Relaxed structures from a DFT study of Cl substituting for Ru at the coincidence interface of RuAl(110) with N-terminated TiN(111)

They can include metastable forms and reference structures, such as a clean host or a free molecule. Learned potentials proposed many of the starting structures, and made any amorphous part.

A periodic cell (Al78ClN84Ru77Ti63), relaxed in r2SCAN with the first 68 atoms held:
303
Lattice="-2.9827 8.4365 0 -17.8964 -4.2182 0 0.0428 -0.6317 20.9972" pbc="T T T"
Ti -6.276 -0.769 17.341
Ti -1.321 0.802 17.264
Ti -15.205 1.019 17.34
Ti -4.257 1.421 17.283
Ti -18.213 1.636 17.342
Ti -11.225 5.445 17.327
Ti -3.301 6.458 17.33
Ti -16.229 -4.036 17.393
Ti -11.24 -2.417 17.398
Ti -17.233 -1.185 17.447
Ti -9.238 -0.168 17.371
Ti -12.188 0.432 17.402
Ti -7.21 2.055 17.411
Ti -16.2 3.789 17.416
Ti -5.223 4.242 17.444
Ti -8.235 4.855 17.353
Ti -6.272 7.06 17.384
Ti -14.247 -1.791 17.511
Ti -10.185 2.658 17.452
Ti -13.209 3.204 17.458
Ti -2.273 3.633 17.485
N -17.883 -4.485 18.329
N -19.894 1.172 18.316
N -3.921 3.05 18.325
N -17.866 3.3 18.32
N -6.909 3.782 18.322
N -18.877 -1.853 18.401
N -2.942 0.342 18.428
N -14.887 2.618 18.404
N -9.933 4.431 18.433
N -4.916 5.973 18.383
N -15.898 -2.361 18.492
N -10.828 -0.698 18.526
N -16.986 0.495 18.493
N -5.899 0.877 18.505
N -8.864 1.602 18.53
N -11.845 2.06 18.506
N -12.892 4.904 18.521
N -12.853 -2.908 18.565
N -7.933 -1.406 18.616
N -13.88 -0.031 18.613
N -7.905 6.545 18.618
Ru -12.301 -0.96 19.931
Ru -15.267 -0.964 19.99
Ru -9.402 -0.799 20.03
Ru -6.415 -0.804 19.986
Al -1.974 1.276 20.005
Ru -18.279 -0.886 20.083
Ru -3.489 -0.833 20.1
Al -13.861 1.266 20.127
Ru -9.4 3.31 20.069
Ru -12.399 3.364 20.076
Al -10.833 5.459 20.068
Al -16.813 -3.007 20.161
Al -10.811 -3.02 20.215
Al -19.839 1.221 20.199
Al -16.813 1.253 20.227
Al -10.934 1.277 20.153
Al -7.927 1.266 20.227
Al -4.974 1.277 20.187
Ru -18.278 3.332 20.22
Ru -3.528 3.348 20.229
Ru -15.349 3.351 20.187
Ru -6.46 3.392 20.171
Al -7.901 5.463 20.235
Al -4.966 5.511 20.235
Ru -3.383 7.598 20.181
Al -13.825 -3.034 20.267
Ru -18.413 -2.344 1.162
Ru -15.412 -2.343 1.212
Ru -12.385 -2.315 1.22
Al -16.874 -0.24 1.239
Al -13.907 -0.24 1.24
Ru -18.372 1.878 1.201
Ru -15.364 1.851 1.179
Ru -12.412 1.855 1.16
Ru -9.449 1.854 1.213
Ru -6.462 1.877 1.224
Ru -3.46 1.906 1.179
Al -13.865 3.991 1.243
Al -10.919 3.986 1.21
Ru -12.385 6.134 1.179
Ru -9.462 6.114 1.155
Ru -6.481 6.106 1.244
Ru -3.475 6.093 1.203
Al -10.93 -0.223 1.265
Al -7.915 -0.221 1.286
Al -4.969 -0.216 1.278
Al -2.03 -0.227 1.256
Al -19.902 3.985 1.302
Al -16.864 3.989 1.312
Al -7.98 3.987 1.281
Al -4.993 3.997 1.346
Al -1.934 3.996 1.262
Al -16.916 -2.327 3.312
Al -13.903 -2.322 3.325
Al -10.917 -2.317 3.307
Ru -18.379 -0.216 3.342
Ru -15.405 -0.215 3.326
Ru -12.418 -0.203 3.341
Ru -0.504 -0.21 3.348
Al -19.871 1.897 3.333
Al -16.885 1.897 3.316
Al -13.9 1.897 3.321
Al -10.933 1.9 3.341
Al -1.989 1.893 3.322
Ru -15.383 4.004 3.343
Ru -12.41 4.009 3.318
Ru -9.452 4.006 3.344
Al -10.919 6.118 3.326
Al -7.978 6.11 3.332
Al -4.941 6.105 3.31
Ru -9.431 -0.201 3.368
Ru -6.452 -0.21 3.371
Ru -3.478 -0.209 3.358
Al -7.94 1.896 3.37
Al -4.958 1.897 3.354
Ru -18.382 4.009 3.359
Ru -6.468 3.991 3.382
Ru -3.453 3.995 3.362
Ru -18.398 -2.308 5.431
Ru -15.402 -2.309 5.412
Ru -12.414 -2.297 5.425
Ru -9.483 -2.29 5.401
Al -13.924 -0.187 5.439
Ru -18.377 1.914 5.447
Ru -15.414 1.92 5.433
Ru -12.434 1.938 5.442
Al -19.874 4.02 5.446
Ru -6.402 6.121 5.381
Ru -3.466 6.125 5.448
Al -16.896 -0.199 5.455
Al -10.932 -0.159 5.462
Al -7.949 -0.185 5.491
Al -4.959 -0.207 5.487
Al -1.991 -0.192 5.465
Ru -6.444 1.882 5.522
Ru -3.476 1.905 5.476
Ru -9.429 1.953 5.476
Al -16.873 4.03 5.461
Al -13.914 4.026 5.465
Al -10.963 4.042 5.467
Al -7.933 4.023 5.468
Al -4.943 3.997 5.464
Al -1.98 4.02 5.467
Ru -9.45 6.139 5.477
Al -7.763 6.125 7.379
Al -11.155 6.161 7.436
Al -16.902 -2.293 7.461
Al -13.894 -2.283 7.481
Al -10.945 -2.265 7.52
Al -19.866 1.93 7.545
Al -16.912 1.934 7.542
Al -13.969 1.929 7.519
Al -2.001 1.921 7.53
Al -10.918 1.968 7.492
Al -4.92 6.138 7.538
Ru -18.403 -0.161 7.592
Ru -15.414 -0.182 7.577
Ru -12.442 -0.155 7.555
Ru -9.442 -0.151 7.606
Ru -3.487 -0.225 7.637
Ru -0.49 -0.205 7.559
Al -7.927 1.938 7.585
Al -4.959 1.892 7.609
Ru -18.367 4.039 7.573
Ru -15.393 4.038 7.611
Ru -6.411 4.039 7.596
Ru -3.465 4.045 7.625
Ru -9.43 4.105 7.605
Ru -6.449 -0.264 7.717
Ru -12.456 4.049 7.651
Cl -9.463 6.094 9.056
Al -10.973 -0.118 9.534
Al -19.903 4.092 9.534
Ru -18.383 -2.267 9.596
Ru -15.468 -2.282 9.571
Ru -12.487 -2.321 9.608
Al -16.915 -0.18 9.563
Al -13.911 -0.168 9.587
Al -1.952 -0.101 9.564
Ru -12.365 1.952 9.591
Al -7.771 4.005 9.6
Al -1.969 4.018 9.626
Al -16.928 4.063 9.648
Al -8.09 -0.109 9.705
Ru -15.441 1.944 9.691
Ru -6.408 1.913 9.749
Ru -3.406 1.908 9.699
Ru -9.43 2.018 9.682
Al -4.873 3.971 9.652
Al -11.006 4.099 9.678
Ru -9.657 -2.221 9.827
Al -4.864 -0.185 9.84
Ru -18.449 2.015 9.776
Al -13.933 4.009 9.802
Ru -6.24 6.137 9.824
Ru -3.455 6.208 9.882
N -0.009 -0.345 11.235
N -3.007 0.288 11.225
N -19.829 1.017 11.182
N -7.865 6.572 11.224
N -7.987 -1.304 11.254
N -10.876 -0.822 11.32
N -16.763 0.465 11.342
N -3.985 3.136 11.305
N -17.834 3.347 11.311
N -6.973 3.571 11.304
N -9.986 4.237 11.3
N -4.937 5.843 11.303
N -18.844 -1.668 11.412
N -5.894 0.761 11.377
N -14.874 2.822 11.416
N -12.926 4.835 11.386
N -12.855 -2.994 11.455
N -15.87 -2.335 11.475
N -13.845 -0.2 11.476
N -8.902 1.369 11.46
N -11.927 2.108 11.497
Ti -9.55 5.999 12.245
Ti -13.578 1.551 12.322
Ti -2.625 1.986 12.343
Ti -19.488 2.758 12.277
Ti -14.515 -3.425 12.41
Ti -17.525 -2.822 12.385
Ti -12.536 -1.278 12.446
Ti -10.608 0.938 12.356
Ti -16.514 2.156 12.356
Ti -5.632 2.534 12.368
Ti -8.658 3.14 12.385
Ti -3.648 4.745 12.437
Ti -6.628 5.359 12.38
Ti -4.598 7.594 12.382
Ti -9.566 -1.882 12.465
Ti -15.521 -0.664 12.452
Ti -4.612 -0.252 12.515
Ti -18.517 -0.052 12.455
Ti -7.594 0.332 12.483
Ti -11.609 3.758 12.531
Ti -14.542 4.367 12.585
N -1.314 0.82 13.639
N -18.195 1.649 13.636
N -8.256 4.829 13.618
N -3.279 6.445 13.613
N -6.261 7.014 13.64
N -16.218 -4.028 13.675
N -14.2 -1.817 13.74
N -17.193 -1.194 13.695
N -6.275 -0.834 13.663
N -9.256 -0.202 13.73
N -12.212 0.401 13.734
N -15.2 1.028 13.706
N -4.28 1.433 13.668
N -7.259 2.009 13.695
N -10.232 2.603 13.713
N -2.287 3.64 13.657
N -16.212 3.825 13.743
N -5.273 4.215 13.651
N -11.222 5.445 13.681
N -11.221 -2.388 13.756
N -13.217 3.206 13.755
Ti -17.862 -4.552 14.814
Ti -15.877 -2.316 14.935
Ti -18.875 -1.72 14.869
Ti -7.893 -1.348 14.902
Ti -10.865 -0.736 14.937
Ti -13.863 -0.145 14.929
Ti -2.96 0.257 14.85
Ti -16.866 0.48 14.901
Ti -5.946 0.866 14.905
Ti -19.858 1.104 14.867
Ti -8.912 1.48 14.946
Ti -11.897 2.081 14.938
Ti -14.857 2.683 14.938
Ti -3.932 3.085 14.871
Ti -17.851 3.287 14.867
Ti -6.91 3.683 14.875
Ti -9.898 4.329 14.888
Ti -4.977 5.918 14.874
Ti -7.942 6.511 14.871
Ti -12.882 -2.909 14.982
Ti -12.888 4.926 14.971
N -1.641 -0.86 16.047
N -14.535 -3.441 16.13
N -17.529 -2.857 16.062
N -4.612 -0.272 16.103
N -18.534 -0.066 16.102
N -7.588 0.361 16.149
N -2.623 1.969 16.06
N -16.543 2.155 16.108
N -5.604 2.574 16.087
N -19.528 2.786 16.052
N -8.58 3.184 16.111
N -11.555 3.757 16.139
N -3.616 4.772 16.06
N -6.594 5.388 16.077
N -9.563 5.989 16.108
N -9.565 -1.838 16.157
N -12.557 -1.253 16.194
N -15.542 -0.68 16.166
N -10.564 0.97 16.163
N -13.546 1.536 16.152
N -14.532 4.352 16.167

A periodic cell (Al78ClN84Ru77Ti63), relaxed in r2SCAN with the first 68 atoms held:
303
Lattice="-2.9827 8.4365 0 -17.8964 -4.2182 0 0.0428 -0.6317 20.9972" pbc="T T T"
Ti -6.276 -0.769 17.341
Ti -1.321 0.802 17.264
Ti -15.205 1.019 17.34
Ti -4.257 1.421 17.283
Ti -18.213 1.636 17.342
Ti -11.225 5.445 17.327
Ti -3.301 6.458 17.33
Ti -16.229 -4.036 17.393
Ti -11.24 -2.417 17.398
Ti -17.233 -1.185 17.447
Ti -9.238 -0.168 17.371
Ti -12.188 0.432 17.402
Ti -7.21 2.055 17.411
Ti -16.2 3.789 17.416
Ti -5.223 4.242 17.444
Ti -8.235 4.855 17.353
Ti -6.272 7.06 17.384
Ti -14.247 -1.791 17.511
Ti -10.185 2.658 17.452
Ti -13.209 3.204 17.458
Ti -2.273 3.633 17.485
N -17.883 -4.485 18.329
N -19.894 1.172 18.316
N -3.921 3.05 18.325
N -17.866 3.3 18.32
N -6.909 3.782 18.322
N -18.877 -1.853 18.401
N -2.942 0.342 18.428
N -14.887 2.618 18.404
N -9.933 4.431 18.433
N -4.916 5.973 18.383
N -15.898 -2.361 18.492
N -10.828 -0.698 18.526
N -16.986 0.495 18.493
N -5.899 0.877 18.505
N -8.864 1.602 18.53
N -11.845 2.06 18.506
N -12.892 4.904 18.521
N -12.853 -2.908 18.565
N -7.933 -1.406 18.616
N -13.88 -0.031 18.613
N -7.905 6.545 18.618
Ru -12.301 -0.96 19.931
Ru -15.267 -0.964 19.99
Ru -9.402 -0.799 20.03
Ru -6.415 -0.804 19.986
Al -1.974 1.276 20.005
Ru -18.279 -0.886 20.083
Ru -3.489 -0.833 20.1
Al -13.861 1.266 20.127
Ru -9.4 3.31 20.069
Ru -12.399 3.364 20.076
Al -10.833 5.459 20.068
Al -16.813 -3.007 20.161
Al -10.811 -3.02 20.215
Al -19.839 1.221 20.199
Al -16.813 1.253 20.227
Al -10.934 1.277 20.153
Al -7.927 1.266 20.227
Al -4.974 1.277 20.187
Ru -18.278 3.332 20.22
Ru -3.528 3.348 20.229
Ru -15.349 3.351 20.187
Ru -6.46 3.392 20.171
Al -7.901 5.463 20.235
Al -4.966 5.511 20.235
Ru -3.383 7.598 20.181
Al -13.825 -3.034 20.267
Ru -18.416 -2.361 1.167
Ru -15.42 -2.356 1.215
Ru -12.386 -2.327 1.224
Al -16.882 -0.257 1.24
Al -13.908 -0.258 1.249
Ru -15.371 1.83 1.17
Ru -12.413 1.834 1.154
Ru -9.441 1.825 1.208
Ru -18.38 1.855 1.204
Ru -6.457 1.857 1.222
Ru -3.458 1.889 1.183
Al -13.86 3.972 1.229
Al -10.915 3.962 1.191
Al -7.956 3.968 1.25
Ru -12.383 6.112 1.184
Ru -9.458 6.095 1.153
Ru -6.476 6.094 1.247
Ru -3.481 6.078 1.213
Al -10.93 -0.245 1.282
Al -7.914 -0.244 1.291
Al -4.966 -0.234 1.275
Al -2.028 -0.242 1.26
Al -19.906 3.967 1.306
Al -16.905 3.972 1.275
Al -4.987 3.981 1.347
Al -1.94 3.978 1.265
Ru -15.447 3.971 3.248
Al -16.922 -2.363 3.326
Al -10.915 -2.353 3.326
Al -13.909 -2.336 3.333
Ru -15.418 -0.252 3.333
Al -19.872 1.866 3.34
Al -16.9 1.852 3.319
Al -13.92 1.861 3.3
Al -10.911 1.851 3.327
Al -4.946 1.866 3.346
Al -1.992 1.862 3.331
Ru -12.397 3.963 3.299
Ru -9.404 3.969 3.27
Al -10.908 6.075 3.334
Al -7.962 6.085 3.341
Al -4.966 6.073 3.347
Ru -18.388 -0.255 3.35
Ru -9.42 -0.28 3.389
Ru -12.421 -0.219 3.362
Ru -6.44 -0.247 3.364
Ru -3.475 -0.241 3.361
Al -7.942 1.841 3.352
Ru -18.39 3.976 3.362
Ru -6.464 3.961 3.374
Ru -3.457 3.968 3.375
Ru -3.494 8.189 3.36
Al -14.074 3.95 5.189
Al -10.793 3.967 5.287
Ru -15.405 -2.373 5.432
Ru -12.405 -2.358 5.441
Al -13.929 -0.257 5.446
Ru -15.413 1.842 5.443
Ru -12.444 1.9 5.433
Al -16.871 3.964 5.448
Al -7.941 3.976 5.449
Ru -6.454 6.082 5.447
Ru -18.409 -2.369 5.451
Al -16.912 -0.271 5.471
Al -7.927 -0.256 5.483
Al -2.004 -0.252 5.473
Al -10.922 -0.241 5.457
Al -4.965 -0.246 5.485
Ru -18.379 1.851 5.459
Ru -9.422 1.873 5.458
Ru -6.437 1.862 5.481
Ru -3.479 1.866 5.486
Al -19.876 3.961 5.463
Al -4.955 3.972 5.482
Al -1.983 3.966 5.488
Ru -12.43 6.012 5.476
Ru -9.439 6.079 5.474
Ru -3.47 6.074 5.455
Cl -12.741 4.037 7.105
Al -16.926 -2.397 7.49
Al -13.868 -2.369 7.495
Al -10.863 1.794 7.486
Al -7.911 1.87 7.546
Al -7.97 6.093 7.534
Al -4.954 6.075 7.536
Al -10.97 -2.197 7.566
Ru -15.441 -0.31 7.596
Ru -9.403 -0.268 7.585
Ru -3.497 -0.273 7.625
Ru -0.507 -0.287 7.574
Ru -18.419 -0.236 7.631
Ru -12.443 -0.199 7.574
Al -14.055 1.719 7.562
Al -16.898 1.847 7.56
Al -19.857 1.865 7.552
Al -4.96 1.884 7.598
Al -2.011 1.854 7.564
Ru -18.325 3.957 7.578
Ru -15.301 3.961 7.581
Ru -9.447 3.989 7.59
Ru -6.445 4.01 7.604
Al -10.864 6.172 7.585
Ru -6.416 -0.229 7.672
Ru -3.471 3.998 7.65
Al -19.887 3.997 9.52
Ru -18.376 -2.406 9.627
Ru -15.443 -2.372 9.583
Ru -12.442 -2.409 9.614
Al -16.927 -0.299 9.579
Al -13.902 -0.271 9.61
Al -10.924 -0.231 9.562
Al -7.952 -0.215 9.602
Al -2.045 -0.222 9.588
Ru -12.355 1.866 9.563
Ru -9.406 1.857 9.64
Al -7.935 3.947 9.583
Al -4.901 3.928 9.649
Al -16.885 3.978 9.617
Al -10.97 3.953 9.63
Al -5.009 -0.254 9.745
Ru -3.439 1.837 9.727
Ru -15.45 1.851 9.734
Ru -6.437 1.917 9.736
Al -1.967 3.915 9.688
Ru -9.444 -2.321 9.826
Ru -18.457 1.936 9.815
Ru -9.454 6.001 9.812
Ru -6.438 5.998 9.768
Al -13.874 3.925 9.939
Ru -3.535 6.152 9.863
N -7.903 -1.329 11.204
N -0.01 -0.3 11.214
N -1.965 5.244 11.185
N -7.919 6.615 11.173
N -2.953 0.301 11.277
N -16.739 0.513 11.283
N -3.994 3.148 11.296
N -17.834 3.352 11.3
N -6.978 3.608 11.27
N -9.95 4.321 11.287
N -5.009 5.91 11.269
N -18.851 -1.612 11.386
N -10.903 -0.79 11.385
N -5.907 0.78 11.367
N -14.858 2.85 11.419
N -12.899 4.874 11.444
N -12.843 -2.977 11.485
N -15.873 -2.304 11.476
N -13.843 -0.182 11.491
N -8.921 1.41 11.478
N -11.919 2.168 11.488
Ti -10.615 0.969 12.349
Ti -13.559 1.575 12.312
Ti -2.634 2.005 12.341
Ti -5.655 2.55 12.348
Ti -19.49 2.789 12.286
Ti -14.52 -3.404 12.387
Ti -17.541 -2.793 12.387
Ti -16.507 2.178 12.363
Ti -8.634 3.149 12.386
Ti -3.649 4.779 12.398
Ti -6.602 5.372 12.425
Ti -4.6 7.627 12.4
Ti -9.565 -1.855 12.463
Ti -12.533 -1.252 12.457
Ti -15.527 -0.643 12.463
Ti -4.612 -0.234 12.47
Ti -18.543 -0.023 12.459
Ti -7.597 0.344 12.456
Ti -11.579 3.786 12.543
Ti -9.561 5.983 12.459
Ti -14.528 4.401 12.598
N -1.312 0.85 13.638
N -18.191 1.67 13.628
N -2.294 3.664 13.648
N -5.276 4.233 13.637
N -3.285 6.461 13.605
N -6.273 7.038 13.641
N -16.22 -4.008 13.665
N -14.205 -1.804 13.743
N -17.196 -1.168 13.69
N -6.27 -0.794 13.692
N -9.246 -0.187 13.727
N -12.216 0.424 13.739
N -15.199 1.049 13.702
N -4.282 1.445 13.658
N -7.256 2.024 13.685
N -10.23 2.621 13.718
N -16.207 3.839 13.747
N -8.246 4.834 13.652
N -11.218 5.466 13.713
N -11.214 -2.371 13.766
N -13.204 3.22 13.763
Ti -17.867 -4.541 14.817
Ti -2.964 0.266 14.841
Ti -15.881 -2.304 14.931
Ti -18.873 -1.706 14.866
Ti -7.898 -1.323 14.918
Ti -10.86 -0.721 14.939
Ti -13.87 -0.131 14.937
Ti -16.871 0.496 14.9
Ti -5.941 0.88 14.891
Ti -19.863 1.126 14.857
Ti -8.909 1.496 14.931
Ti -11.898 2.093 14.942
Ti -14.857 2.69 14.943
Ti -3.939 3.114 14.859
Ti -17.856 3.301 14.862
Ti -6.925 3.71 14.87
Ti -9.887 4.329 14.912
Ti -4.979 5.933 14.866
Ti -7.933 6.531 14.888
Ti -12.891 -2.899 14.987
Ti -12.869 4.941 14.974
N -1.64 -0.851 16.047
N -14.536 -3.431 16.13
N -17.535 -2.847 16.061
N -4.612 -0.258 16.104
N -18.538 -0.056 16.1
N -7.588 0.372 16.15
N -2.63 1.981 16.053
N -16.543 2.165 16.108
N -5.602 2.581 16.082
N -19.53 2.796 16.052
N -8.578 3.185 16.118
N -11.553 3.762 16.146
N -3.619 4.78 16.057
N -6.591 5.396 16.081
N -9.561 6 16.114
N -9.564 -1.828 16.162
N -12.555 -1.247 16.194
N -15.546 -0.674 16.165
N -10.561 0.977 16.164
N -13.544 1.543 16.154
N -14.529 4.361 16.164

A slab (Al78ClN84Ru77Ti63), relaxed in r2SCAN with the first 68 atoms held:
303
Lattice="-2.9827 8.4365 0 -17.8964 -4.2182 0 0 0 32.23" pbc="T T F"
Ti -1.321 0.802 12.336
Ti -6.276 -0.769 12.412
Ti -9.238 -0.168 12.442
Ti -15.205 1.019 12.412
Ti -4.257 1.421 12.355
Ti -18.213 1.636 12.414
Ti -8.235 4.855 12.425
Ti -11.225 5.445 12.398
Ti -3.301 6.458 12.401
Ti -11.24 -2.417 12.469
Ti -17.233 -1.185 12.519
Ti -12.188 0.432 12.473
Ti -7.21 2.055 12.483
Ti -10.185 2.658 12.524
Ti -13.209 3.204 12.53
Ti -16.2 3.789 12.487
Ti -5.223 4.242 12.515
Ti -19.212 4.401 12.464
Ti -6.272 7.06 12.455
Ti -14.247 -1.791 12.582
Ti -2.273 3.633 12.556
N -3.921 3.05 13.396
N -17.866 3.3 13.392
N -6.909 3.782 13.394
N -1.998 5.39 13.387
N -2.969 8.17 13.4
N -2.942 0.342 13.499
N -0.981 2.365 13.473
N -14.887 2.618 13.476
N -9.933 4.431 13.505
N -4.916 5.973 13.455
N -12.853 -2.908 13.636
N -15.898 -2.361 13.563
N -10.828 -0.698 13.597
N -16.986 0.495 13.564
N -5.899 0.877 13.577
N -8.864 1.602 13.601
N -11.845 2.06 13.577
N -12.892 4.904 13.593
N -7.933 -1.406 13.687
N -13.88 -0.031 13.684
N -7.905 6.545 13.69
Ru -12.301 -0.96 15.003
Ru -15.267 -0.964 15.062
Ru -9.402 -0.799 15.101
Ru -6.415 -0.804 15.058
Al -1.974 1.276 15.077
Ru -9.4 3.31 15.141
Ru -12.399 3.364 15.148
Al -10.833 5.459 15.139
Al -16.813 -3.007 15.232
Ru -18.279 -0.886 15.155
Al -13.861 1.266 15.199
Al -10.934 1.277 15.225
Ru -6.46 3.392 15.242
Ru -6.472 7.604 15.171
Al -13.825 -3.034 15.338
Al -16.813 1.253 15.299
Al -7.927 1.266 15.298
Al -4.974 1.277 15.258
Ru -18.278 3.332 15.291
Ru -3.528 3.348 15.3
Ru -15.349 3.351 15.258
Al -13.794 5.417 15.286
Al -1.943 5.439 15.27
Al -7.901 5.463 15.307
Al -4.966 5.511 15.307
Ru -3.383 7.598 15.253
N -15.862 -2.291 6.54
N -7.932 -1.292 6.541
N -2.956 0.321 6.501
N -16.857 0.518 6.537
N -5.947 0.921 6.52
N -8.925 1.518 6.55
N -0.954 2.533 6.513
N -3.948 3.134 6.51
N -17.85 3.335 6.534
N -6.937 3.728 6.522
N -9.92 4.326 6.541
N -1.95 5.341 6.513
N -4.942 5.941 6.506
N -7.933 6.54 6.518
N -2.943 8.158 6.506
N -12.888 -2.898 6.559
N -10.907 -0.689 6.56
N -13.879 -0.087 6.559
N -11.898 2.117 6.564
N -14.872 2.725 6.558
N -12.898 4.931 6.558
Ti -2.617 2.022 7.247
Ti -4.607 7.643 7.237
Ti -14.542 -3.407 7.305
Ti -17.523 -2.799 7.265
Ti -9.58 -1.805 7.302
Ti -12.555 -1.201 7.317
Ti -15.535 -0.594 7.3
Ti -4.616 -0.192 7.252
Ti -18.522 0.012 7.269
Ti -7.596 0.407 7.294
Ti -10.57 1.007 7.322
Ti -13.548 1.609 7.317
Ti -16.531 2.217 7.289
Ti -5.604 2.622 7.268
Ti -19.515 2.822 7.255
Ti -8.588 3.219 7.293
Ti -11.57 3.818 7.309
Ti -14.55 4.423 7.317
Ti -3.614 4.832 7.263
Ti -6.6 5.428 7.265
Ti -9.584 6.028 7.278
N -17.191 -1.181 8.83
N -6.275 -0.771 8.814
N -9.256 -0.168 8.844
N -1.297 0.831 8.792
N -4.285 1.433 8.798
N -18.181 1.627 8.824
N -7.264 2.037 8.829
N -2.278 3.647 8.799
N -16.194 3.843 8.845
N -5.275 4.248 8.796
N -19.182 4.445 8.815
N -8.261 4.843 8.814
N -11.241 5.444 8.837
N -3.276 6.45 8.797
N -6.273 7.054 8.795
N -11.236 -2.387 8.858
N -14.208 -1.79 8.858
N -12.23 0.42 8.861
N -15.201 1.017 8.852
N -10.243 2.634 8.852
N -13.215 3.235 8.858
Ti -2.967 0.285 9.873
Ti -16.838 0.49 9.937
Ti -5.959 0.9 9.931
Ti -0.97 2.51 9.912
Ti -3.957 3.105 9.932
Ti -17.835 3.295 9.937
Ti -6.926 3.719 9.95
Ti -9.91 4.327 9.944
Ti -1.953 5.313 9.922
Ti -4.971 5.923 9.925
Ti -7.962 6.53 9.937
Ti -2.923 8.119 9.873
Ti -12.879 -2.907 9.996
Ti -15.857 -2.312 9.978
Ti -7.938 -1.312 9.962
Ti -10.868 -0.714 9.985
Ti -13.838 -0.125 9.979
Ti -8.911 1.513 9.995
Ti -11.892 2.108 9.993
Ti -14.867 2.703 9.97
Ti -12.897 4.931 9.97
N -17.523 -2.856 11.131
N -2.616 1.968 11.119
N -19.529 2.787 11.119
N -3.614 4.774 11.133
N -6.596 5.405 11.148
N -4.628 7.589 11.108
N -9.574 -1.838 11.206
N -12.56 -1.253 11.249
N -15.541 -0.675 11.231
N -4.615 -0.252 11.157
N -18.524 -0.066 11.171
N -7.584 0.371 11.209
N -10.566 0.978 11.226
N -13.549 1.544 11.21
N -16.536 2.158 11.172
N -5.601 2.583 11.156
N -8.591 3.196 11.189
N -11.568 3.767 11.205
N -14.531 4.357 11.219
N -17.51 4.994 11.195
N -9.571 6.003 11.164
Ru -15.32 1.199 17.248
Ru -12.369 1.202 17.226
Ru -0.474 1.227 17.233
Ru -9.415 5.468 17.23
Ru -15.368 -2.993 17.285
Al -16.833 -0.889 17.31
Al -13.864 -0.893 17.306
Al -10.888 -0.877 17.326
Al -7.869 -0.87 17.348
Al -4.924 -0.864 17.346
Ru -18.33 1.228 17.276
Ru -9.405 1.204 17.278
Ru -6.417 1.231 17.293
Ru -3.416 1.259 17.25
Al -13.821 3.341 17.311
Al -10.873 3.336 17.273
Al -7.934 3.339 17.346
Al -1.897 3.348 17.339
Ru -3.439 5.443 17.287
Ru -15.322 5.47 17.297
Ru -12.339 5.483 17.252
Ru -6.436 5.46 17.319
Al -4.97 7.562 17.328
Al -19.861 3.335 17.374
Al -16.819 3.339 17.381
Al -4.947 3.35 17.423
Al -16.87 -2.99 19.386
Al -13.86 -2.991 19.405
Ru -18.335 -0.876 19.417
Ru -15.356 -0.881 19.399
Ru -12.372 -0.878 19.408
Ru -9.391 -0.879 19.422
Ru -6.403 -0.872 19.433
Al -16.833 1.235 19.388
Al -13.854 1.23 19.389
Al -10.889 1.229 19.397
Al -7.905 1.23 19.418
Al -4.905 1.239 19.413
Al -1.942 1.236 19.395
Ru -18.342 3.346 19.428
Ru -15.333 3.341 19.41
Ru -12.358 3.337 19.382
Ru -9.402 3.34 19.407
Al -13.84 5.448 19.406
Al -4.932 5.445 19.426
Al -10.874 5.454 19.4
Al -7.914 5.452 19.42
Al -1.94 5.454 19.408
Ru -6.411 7.565 19.433
Ru -3.448 7.562 19.428
Ru -6.43 3.336 19.454
Ru -3.418 3.338 19.451
Ru -15.357 -2.988 21.515
Al -16.841 -0.879 21.517
Al -13.868 -0.882 21.513
Al -10.883 -0.878 21.518
Al -7.903 -0.877 21.527
Al -4.909 -0.88 21.545
Ru -18.329 1.231 21.512
Ru -15.352 1.229 21.515
Ru -12.378 1.226 21.518
Ru -9.396 1.228 21.522
Ru -6.409 1.226 21.533
Ru -3.427 1.238 21.539
Ru -0.446 1.235 21.519
Al -19.834 3.338 21.513
Al -16.832 3.341 21.504
Al -13.854 3.337 21.505
Al -10.893 3.336 21.51
Al -7.906 3.341 21.544
Al -1.938 3.343 21.547
Ru -12.372 5.448 21.524
Ru -9.395 5.448 21.531
Ru -3.433 5.446 21.53
Ru -15.348 5.45 21.52
Al -4.925 7.557 21.545
Al -4.922 3.341 21.559
Ru -6.409 5.446 21.573
Al -16.842 -2.984 23.615
Al -13.856 -2.985 23.617
Ru -18.326 -0.876 23.612
Ru -15.354 -0.88 23.612
Ru -12.377 -0.879 23.609
Ru -9.404 -0.882 23.618
Ru -6.415 -0.888 23.618
Al -19.82 1.232 23.597
Al -16.845 1.232 23.625
Al -13.869 1.228 23.624
Al -10.89 1.229 23.62
Al -7.916 1.224 23.63
Al -4.927 1.232 23.644
Al -1.917 1.243 23.632
Ru -18.319 3.348 23.594
Ru -15.353 3.337 23.607
Ru -12.382 3.334 23.608
Ru -9.409 3.339 23.607
Al -13.866 5.445 23.634
Al -10.894 5.444 23.628
Al -7.915 5.447 23.641
Ru -3.404 7.556 23.61
Ru -6.416 3.355 23.704
Ru -3.438 3.362 23.677
Al -4.89 5.455 23.67
Ru -6.401 7.548 23.685
Ru -18.294 -2.962 25.729
Ru -15.343 -2.959 25.708
Al -13.862 -0.867 25.702
Al -10.902 -0.903 25.704
Al -7.926 -0.882 25.705
Al -4.987 -0.855 25.697
Al -16.848 -0.836 25.711
Ru -15.362 1.243 25.72
Ru -12.38 1.224 25.719
Ru -9.43 1.199 25.729
Ru -6.451 1.22 25.73
Ru -3.407 1.153 25.718
Ru -18.381 1.25 25.698
Al -16.857 3.339 25.695
Al -13.868 3.339 25.699
Al -10.903 3.317 25.696
Al -7.987 3.276 25.68
Al -1.911 3.289 25.689
Al -19.794 3.395 25.675
Ru -15.365 5.442 25.721
Ru -12.376 5.441 25.731
Ru -9.425 5.436 25.71
Al -4.814 7.616 25.683
Al -4.89 3.223 25.755
Ru -3.339 5.527 25.793
Cl -4.801 4.633 27.543
